Relaxed structures: ZnGeO3

In ZnGeO3, one Zn atom in 8 was replaced by Ga, Cd or In. All runs used one cell of 40 atoms, in which the atoms and the lattice relaxed.

ZnGeO3 (Pnma), relaxed in SOGGA11 (VASP):
{"group": "Pnma", "cell": {"a": 5.138, "b": 7.336, "c": 5.02}, "sites": [["Ge", "4a", 0, 0, 0], ["O", "4c", 0.0494, 0.75, 0.1148], ["O", "8d", 0.1958, 0.5605, 0.6908], ["Zn", "4c", 0.0472, 0.25, 0.4877]]}

ZnGeO3 (Pnma), relaxed in r2SCAN+D3(BJ)-ATM+SOC (our DFT code):
{"group": "Pnma", "cell": {"a": 5.065, "b": 7.298, "c": 4.983}, "sites": [["Ge", "4a", 0, 0, 0], ["O", "4c", 0.0579, 0.75, 0.1144], ["O", "8d", 0.1909, 0.5609, 0.6849], ["Zn", "4c", 0.0398, 0.25, 0.4949]]}

Ga substituting for Zn in ZnGeO3 (Pnma), 1 in 8, relaxed in r2SCAN (our DFT code):
40
Lattice="-5.0742 0 -4.9985 5.1013 0 -5.0258 0 -7.3865 0" pbc="T T T"
O 0.346 -1.847 -9.462
O -0.905 -6.889 -8.384
O -0.905 -4.191 -8.384
Ga 0.26 -5.54 -7.572
Ge -2.524 -7.372 -7.488
Ge -2.524 -3.708 -7.488
Zn -0.165 -1.847 -7.52
O 2.178 -5.54 -6.974
O -2.845 -5.54 -6.905
O 0.974 -3.242 -6.615
O 0.974 -0.451 -6.615
O -1.583 -3.257 -5.899
O 3.513 -3.245 -5.929
O -1.583 -0.436 -5.899
O 3.513 -0.448 -5.929
O -0.246 -5.54 -5.69
Zn -2.306 -5.54 -4.951
Zn 2.726 -5.54 -5.018
Ge 0.023 -3.673 -5.017
Zn -2.732 -1.847 -5.045
Zn 2.381 -1.847 -5.005
Ge 0.023 -0.02 -5.017
O 0.339 -1.847 -4.439
O 1.6 -6.932 -4.091
O 1.6 -4.148 -4.091
O -3.549 -6.887 -4.046
O -3.549 -4.193 -4.046
O -0.975 -6.901 -3.455
O -0.975 -4.179 -3.455
O -2.206 -1.847 -3.088
O 2.895 -1.847 -3.068
Zn 0.206 -5.54 -2.528
Ge -2.526 -3.662 -2.503
Zn -0.161 -1.847 -2.499
Ge -2.526 -0.032 -2.503
O 0.961 -3.245 -1.595
O 0.961 -0.448 -1.595
O -0.353 -5.54 -0.582
Ge 0 -7.385 -0.022
Ge 0 -3.695 -0.022

Ga substituting for Zn in ZnGeO3 (Pnma), 1 in 8, relaxed in PBEsol (our DFT code):
40
Lattice="-5.0809 0 -5.0177 5.1006 0 -5.0375 0 -7.4075 0" pbc="T T T"
O 0.364 -1.852 -9.488
O -0.915 -6.905 -8.412
O -0.915 -4.206 -8.412
Ga 0.272 -5.556 -7.614
Zn -0.164 -1.852 -7.551
Ge -2.531 -7.391 -7.511
Ge -2.531 -3.72 -7.511
O 2.181 -5.556 -6.98
O -2.871 -5.556 -6.922
O 0.957 -3.252 -6.648
O 0.957 -0.452 -6.648
O -1.603 -3.268 -5.904
O 3.503 -3.242 -5.936
O 3.503 -0.461 -5.936
O -1.603 -0.436 -5.904
O -0.262 -5.556 -5.717
Zn -2.732 -1.852 -5.057
Zn -2.308 -5.556 -4.972
Zn 2.726 -5.556 -5.027
Ge 0.021 -3.689 -5.037
Zn 2.381 -1.852 -5.004
Ge 0.021 -0.015 -5.037
O 0.357 -1.852 -4.454
O -3.56 -6.885 -4.052
O 1.603 -6.946 -4.108
O -3.56 -4.226 -4.052
O 1.603 -4.166 -4.108
O -0.973 -6.911 -3.464
O -0.973 -4.201 -3.464
O -2.189 -1.852 -3.106
O 2.915 -1.852 -3.073
Zn 0.203 -5.556 -2.532
Ge -2.525 -3.673 -2.508
Zn -0.159 -1.852 -2.516
Ge -2.525 -0.031 -2.508
O 0.95 -3.248 -1.608
O 0.95 -0.455 -1.608
O -0.369 -5.556 -0.589
Ge -0.002 -3.704 -0.023
Ge -0.002 0.001 -0.023

Ga substituting for Zn in ZnGeO3 (Pnma), 1 in 8, relaxed in SOGGA11 (VASP):
40
Lattice="-5.1416 0 -5.0291 5.1605 0 -5.0479 0 -7.4012 0" pbc="T T T"
O 0.299 -1.85 -9.512
O -0.934 -6.908 -8.445
O -0.934 -4.194 -8.445
Ga 0.307 -5.551 -7.655
Ge -2.56 -7.384 -7.534
Ge -2.56 -3.718 -7.534
Zn -0.211 -1.85 -7.534
O 2.243 -5.551 -7.013
O -2.845 -5.551 -6.947
O 1.004 -3.247 -6.622
O 1.004 -0.453 -6.622
O -1.588 -3.27 -5.957
O 3.573 -3.257 -5.979
O -1.588 -0.431 -5.957
O 3.573 -0.443 -5.979
O -0.205 -5.551 -5.735
Zn -2.808 -1.85 -5.114
Zn 2.363 -1.85 -5.053
Zn -2.297 -5.551 -4.957
Zn 2.781 -5.551 -5.026
Ge 0.015 -3.683 -5.048
Ge 0.015 -0.018 -5.048
O 0.292 -1.85 -4.46
O 1.596 -6.95 -4.089
O 1.596 -4.151 -4.089
O -3.624 -6.895 -4.035
O -3.624 -4.207 -4.035
O -1.011 -6.919 -3.5
O -1.011 -4.183 -3.5
O -2.28 -1.85 -3.111
O 2.883 -1.85 -3.08
Zn 0.248 -5.551 -2.576
Ge -2.562 -3.667 -2.515
Zn -0.197 -1.85 -2.475
Ge -2.562 -0.033 -2.515
O 0.995 -3.259 -1.571
O 0.995 -0.442 -1.571
O -0.318 -5.551 -0.583
Ge -0.004 -7.396 -0.012
Ge -0.004 -3.706 -0.012

Ga substituting for Zn in ZnGeO3 (Pnma), 1 in 8, relaxed in r2SCAN+D3(BJ)-ATM+SOC (our DFT code):
40
Lattice="-5.0675 0 -4.9897 5.093 0 -5.0153 0 -7.3689 0" pbc="T T T"
O 0.342 -1.842 -9.443
O -0.905 -6.873 -8.369
O -0.905 -4.181 -8.369
Ga 0.263 -5.527 -7.56
Ge -2.521 -7.355 -7.474
Ge -2.521 -3.699 -7.474
Zn -0.169 -1.842 -7.503
O 2.177 -5.527 -6.959
O -2.84 -5.527 -6.893
O 0.971 -3.234 -6.602
O 0.971 -0.45 -6.602
O -1.582 -3.249 -5.887
O 3.507 -3.237 -5.917
O -1.582 -0.435 -5.887
O 3.507 -0.448 -5.917
O -0.246 -5.527 -5.679
Zn 2.725 -5.527 -5.006
Ge 0.022 -3.665 -5.007
Zn -2.732 -1.842 -5.038
Zn 2.372 -1.842 -4.997
Ge 0.022 -0.019 -5.007
Zn -2.301 -5.527 -4.942
O 0.336 -1.842 -4.43
O 1.598 -6.915 -4.084
O 1.598 -4.138 -4.084
O -3.544 -6.869 -4.038
O -3.544 -4.184 -4.038
O -0.973 -6.884 -3.448
O -0.973 -4.169 -3.448
O -2.204 -1.842 -3.084
O 2.889 -1.842 -3.062
Zn 0.209 -5.527 -2.524
Ge -2.522 -3.653 -2.499
Zn -0.165 -1.842 -2.492
Ge -2.522 -0.031 -2.499
O 0.958 -3.237 -1.591
O 0.958 -0.448 -1.591
O -0.35 -5.527 -0.581
Ge 0 -3.685 -0.021
Ge 0 0.001 -0.021

Cd substituting for Zn in ZnGeO3 (Pnma), 1 in 8, relaxed in r2SCAN (our DFT code):
40
Lattice="-5.1186 0 -5.0371 5.0902 0 -5.0085 0 -7.3357 0" pbc="T T T"
O 0.27 -1.834 -9.463
O -1.083 -6.942 -8.558
O -1.083 -4.062 -8.558
Cd 0.215 -5.502 -7.569
Zn -0.222 -1.834 -7.495
O -2.858 -5.502 -6.995
O 2.386 -5.502 -6.916
O 0.949 -3.25 -6.608
O 0.949 -0.418 -6.608
O -1.585 -3.22 -5.978
O 3.525 -3.191 -5.959
O 3.525 -0.477 -5.959
O -1.585 -0.448 -5.978
O -0.378 -5.502 -5.46
Zn -2.754 -1.834 -5.054
Zn -2.412 -5.502 -5.039
Ge -0.028 -3.663 -5.002
Zn 2.351 -1.834 -5.026
Ge -0.028 -0.005 -5.002
Zn 2.76 -5.502 -4.948
O 0.286 -1.834 -4.458
O -3.521 -6.905 -4.102
O 1.542 -6.896 -4.09
O -3.521 -4.098 -4.102
O 1.542 -4.107 -4.09
O -0.961 -6.942 -3.406
O -0.961 -4.062 -3.406
O -2.285 -1.834 -3.099
O 2.811 -1.834 -3.072
Zn 0.167 -5.502 -2.541
Ge -2.535 -3.657 -2.505
Ge 2.52 -3.653 -2.518
Zn -0.217 -1.834 -2.491
Ge -2.535 -0.011 -2.505
Ge 2.52 -0.015 -2.518
O 0.979 -3.207 -1.569
O 0.979 -0.46 -1.569
O -0.244 -5.502 -0.571
Ge 0.002 -3.65 -0.017
Ge 0.002 -0.018 -0.017

Cd substituting for Zn in ZnGeO3 (Pnma), 1 in 8, relaxed in SOGGA11 (VASP):
40
Lattice="-5.176 0 -5.0687 5.1509 0 -5.0436 0 -7.3631 0" pbc="T T T"
O 0.23 -1.841 -9.52
O -1.107 -6.969 -8.639
O -1.107 -4.076 -8.639
Cd 0.22 -5.522 -7.617
Zn -0.261 -1.841 -7.505
O -2.84 -5.522 -7.045
O 2.436 -5.522 -6.977
O 0.996 -3.259 -6.614
O 0.996 -0.422 -6.614
O -1.57 -3.235 -6.048
O 3.59 -3.209 -6.031
O 3.59 -0.473 -6.031
O -1.57 -0.446 -6.048
O -0.341 -5.522 -5.483
Zn -2.826 -1.841 -5.124
Zn 2.346 -1.841 -5.098
Zn -2.411 -5.522 -5.047
Zn 2.818 -5.522 -4.969
Ge -0.022 -3.673 -5.032
Ge -0.022 -0.009 -5.032
O 0.25 -1.841 -4.486
O -3.575 -6.945 -4.114
O 1.539 -6.921 -4.083
O -3.575 -4.1 -4.114
O 1.539 -4.123 -4.083
O -0.992 -6.978 -3.454
O -0.992 -4.066 -3.454
O -2.354 -1.841 -3.121
O 2.807 -1.841 -3.1
Zn 0.212 -5.522 -2.594
Ge -2.567 -3.669 -2.53
Ge 2.557 -3.664 -2.536
Zn -0.258 -1.841 -2.471
Ge -2.567 -0.013 -2.53
Ge 2.557 -0.017 -2.536
O 1.018 -3.221 -1.55
O 1.018 -0.46 -1.55
O -0.212 -5.522 -0.572
Ge 0 -3.662 -0.015
Ge 0 -0.02 -0.015

In substituting for Zn in ZnGeO3 (Pnma), 1 in 8, relaxed in r2SCAN (our DFT code):
40
Lattice="-5.1323 0 -5.0544 5.1163 0 -5.0383 0 -7.3916 0" pbc="T T T"
O 0.31 -1.848 -9.517
O -1.041 -6.952 -8.541
O -1.041 -4.135 -8.541
In 0.28 -5.544 -7.648
Zn -0.197 -1.848 -7.558
O -2.889 -5.544 -7.001
O 2.336 -5.544 -6.957
O 0.925 -3.306 -6.681
O 0.925 -0.39 -6.681
O -1.616 -3.266 -5.956
O 3.518 -3.213 -5.969
O 3.518 -0.483 -5.969
O -1.616 -0.43 -5.956
O -0.33 -5.544 -5.596
Zn -2.757 -1.848 -5.084
Zn -2.389 -5.544 -5.049
Zn 2.753 -5.544 -4.984
Ge -0.013 -3.682 -5.03
Zn 2.387 -1.848 -4.999
Ge -0.013 -0.014 -5.03
O 0.329 -1.848 -4.491
O 1.571 -6.952 -4.119
O -3.579 -6.898 -4.078
O -3.579 -4.19 -4.078
O 1.571 -4.136 -4.119
O -0.966 -6.955 -3.442
O -0.966 -4.132 -3.442
O -2.252 -1.848 -3.123
O 2.879 -1.848 -3.063
Zn 0.181 -5.544 -2.542
Ge -2.519 -3.66 -2.513
Ge 2.535 -3.691 -2.511
Zn -0.177 -1.848 -2.531
Ge -2.519 -0.036 -2.513
Ge 2.535 -0.005 -2.511
O 0.966 -3.231 -1.596
O 0.966 -0.465 -1.596
O -0.303 -5.544 -0.578
Ge -0.005 -3.673 -0.037
Ge -0.005 -0.023 -0.037

In substituting for Zn in ZnGeO3 (Pnma), 1 in 8, relaxed in PBEsol (our DFT code):
40
Lattice="-5.1331 0 -5.0707 5.1164 0 -5.0538 0 -7.4148 0" pbc="T T T"
O 0.33 -1.854 -9.543
O -1.042 -6.966 -8.569
O -1.042 -4.156 -8.569
In 0.279 -5.561 -7.67
Zn -0.192 -1.854 -7.589
O -2.911 -5.561 -7.019
O 2.329 -5.561 -6.97
O 0.912 -3.316 -6.714
O 0.912 -0.391 -6.714
O -1.627 -3.272 -5.965
O 3.51 -3.215 -5.979
O 3.51 -0.492 -5.979
O -1.627 -0.435 -5.965
O -0.351 -5.561 -5.618
Zn -2.393 -5.561 -5.07
Zn -2.756 -1.854 -5.095
Zn 2.756 -5.561 -4.998
Ge -0.013 -3.694 -5.047
Zn 2.393 -1.854 -5.003
Ge -0.013 -0.013 -5.047
O 0.353 -1.854 -4.503
O 1.577 -6.967 -4.138
O -3.576 -6.91 -4.095
O -3.576 -4.212 -4.095
O 1.577 -4.156 -4.138
O -0.958 -6.97 -3.446
O -0.958 -4.152 -3.446
O -2.231 -1.854 -3.139
O 2.903 -1.854 -3.074
Zn 0.18 -5.561 -2.546
Ge -2.518 -3.672 -2.519
Ge 2.533 -3.702 -2.518
Zn -0.178 -1.854 -2.546
Ge -2.518 -0.035 -2.519
Ge 2.533 -0.005 -2.518
O 0.958 -3.232 -1.609
O 0.958 -0.476 -1.609
O -0.317 -5.561 -0.585
Ge -0.004 -3.685 -0.038
Ge -0.004 -0.022 -0.038

In substituting for Zn in ZnGeO3 (Pnma), 1 in 8, relaxed in SOGGA11 (VASP):
40
Lattice="-5.1905 0 -5.086 5.1757 0 -5.0712 0 -7.4118 0" pbc="T T T"
O 0.264 -1.853 -9.573
O -1.064 -6.973 -8.616
O -1.064 -4.145 -8.616
In 0.3 -5.559 -7.7
Zn -0.245 -1.853 -7.56
O -2.877 -5.559 -7.054
O 2.395 -5.559 -7.014
O 0.955 -3.329 -6.704
O 0.955 -0.377 -6.704
O -1.604 -3.276 -6.028
O 3.575 -3.228 -6.03
O 3.575 -0.478 -6.03
O -1.604 -0.43 -6.028
O -0.295 -5.559 -5.618
Zn -2.828 -1.853 -5.155
Zn -2.387 -5.559 -5.059
Ge -0.009 -3.691 -5.064
Ge -0.009 -0.015 -5.064
Zn 2.821 -5.559 -4.997
Zn 2.389 -1.853 -5.046
O 0.301 -1.853 -4.526
O 1.574 -6.976 -4.123
O -3.63 -6.933 -4.089
O -3.63 -4.185 -4.089
O 1.574 -4.142 -4.123
O -0.994 -6.986 -3.486
O -0.994 -4.131 -3.486
O -2.322 -1.853 -3.142
O 2.867 -1.853 -3.079
Zn 0.221 -5.559 -2.587
Ge -2.552 -3.671 -2.531
Ge 2.564 -3.702 -2.533
Zn -0.215 -1.853 -2.517
Ge -2.552 -0.035 -2.531
Ge 2.564 -0.004 -2.533
O 1.001 -3.245 -1.576
O 1.001 -0.461 -1.576
O -0.266 -5.559 -0.579
Ge -0.011 -3.683 -0.032
Ge -0.011 -0.023 -0.032

In substituting for Zn in ZnGeO3 (Pnma), 1 in 8, relaxed in r2SCAN+D3(BJ)-ATM+SOC (our DFT code):
40
Lattice="-5.1241 0 -5.0442 5.1086 0 -5.0286 0 -7.3751 0" pbc="T T T"
O 0.309 -1.844 -9.497
O -1.038 -6.937 -8.525
O -1.038 -4.126 -8.525
In 0.281 -5.531 -7.632
Zn -0.2 -1.844 -7.541
O -2.883 -5.531 -6.987
O 2.334 -5.531 -6.943
O 0.923 -3.298 -6.668
O 0.923 -0.389 -6.668
O 3.512 -3.205 -5.958
O 3.512 -0.482 -5.958
O -1.613 -3.258 -5.945
O -1.613 -0.43 -5.945
O -0.329 -5.531 -5.584
Zn -2.757 -1.844 -5.075
Zn -2.382 -5.531 -5.037
Zn 2.752 -5.531 -4.974
Ge -0.013 -3.673 -5.02
Zn 2.38 -1.844 -4.991
Ge -0.013 -0.014 -5.02
O 0.328 -1.844 -4.481
O -3.572 -6.883 -4.071
O 1.57 -6.936 -4.111
O -3.572 -4.18 -4.071
O 1.57 -4.127 -4.111
O -0.964 -6.939 -3.435
O -0.964 -4.123 -3.435
O -2.249 -1.844 -3.118
O 2.874 -1.844 -3.059
Zn 0.185 -5.531 -2.539
Ge -2.515 -3.652 -2.508
Ge 2.53 -3.682 -2.507
Zn -0.18 -1.844 -2.524
Ge -2.515 -0.036 -2.508
Ge 2.53 -0.005 -2.507
O 0.964 -3.223 -1.593
O 0.964 -0.465 -1.593
O -0.301 -5.531 -0.577
Ge -0.005 -3.665 -0.037
Ge -0.005 -0.023 -0.037
